Relaxed crystal structures

P (R-3m), relaxed in optB86b-vdW:
{"group": "R-3m", "cell": {"a": 3.479, "c": 9.188}, "sites": [["P", "6c", 0, 0, 0.2295]]}

P (Pm-3m), relaxed in optB86b-vdW:
{"group": "Pm-3m", "cell": {"a": 2.448}, "sites": [["P", "1a", 0, 0, 0]]}

P (I4/mmm), relaxed in optB86b-vdW:
{"group": "I4/mmm", "cell": {"a": 2.451, "c": 15.458}, "sites": [["P", "2a", 0, 0, 0], ["P", "4e", 0, 0, 0.1544]]}

P (R-3m), relaxed in optB86b-vdW:
{"group": "R-3m", "cell": {"a": 3.383, "c": 34.307}, "sites": [["P", "3a", 0, 0, 0], ["P", "6c", 0, 0, 0.3732], ["P", "6c", 0, 0, 0.2443], ["P", "6c", 0, 0, 0.1252]]}

P (R-3m), relaxed in optB86b-vdW:
{"group": "R-3m", "cell": {"a": 3.334, "c": 37.034}, "sites": [["P", "3a", 0, 0, 0], ["P", "6c", 0, 0, 0.3752], ["P", "6c", 0, 0, 0.2563], ["P", "6c", 0, 0, 0.15]]}

P (R-3m), relaxed in optB86b-vdW:
{"group": "R-3m", "cell": {"a": 3.393, "c": 43.408}, "sites": [["P", "3a", 0, 0, 0], ["P", "6c", 0, 0, 0.299], ["P", "6c", 0, 0, 0.3978], ["P", "6c", 0, 0, 0.1057], ["P", "6c", 0, 0, 0.1995]]}

P (R-3m), relaxed in r2SCAN+rVV10:
{"group": "R-3m", "cell": {"a": 3.379, "c": 43.531}, "sites": [["P", "3a", 0, 0, 0], ["P", "6c", 0, 0, 0.2995], ["P", "6c", 0, 0, 0.3968], ["P", "6c", 0, 0, 0.1046], ["P", "6c", 0, 0, 0.2013]]}

P (P63/mmc), relaxed in optB86b-vdW:
{"group": "P6_3/mmc", "cell": {"a": 3.423, "c": 14.689}, "sites": [["P", "2c", "1/3", "2/3", 0.25], ["P", "4e", 0, 0, 0.1422], ["P", "4f", "1/3", "2/3", 0.5524]]}

P (I4/mmm), relaxed in optB86b-vdW:
{"group": "I4/mmm", "cell": {"a": 2.455, "c": 40.107}, "sites": [["P", "4e", 0, 0, 0.0318], ["P", "4e", 0, 0, 0.0907], ["P", "4e", 0, 0, 0.155], ["P", "4e", 0, 0, 0.2131]]}
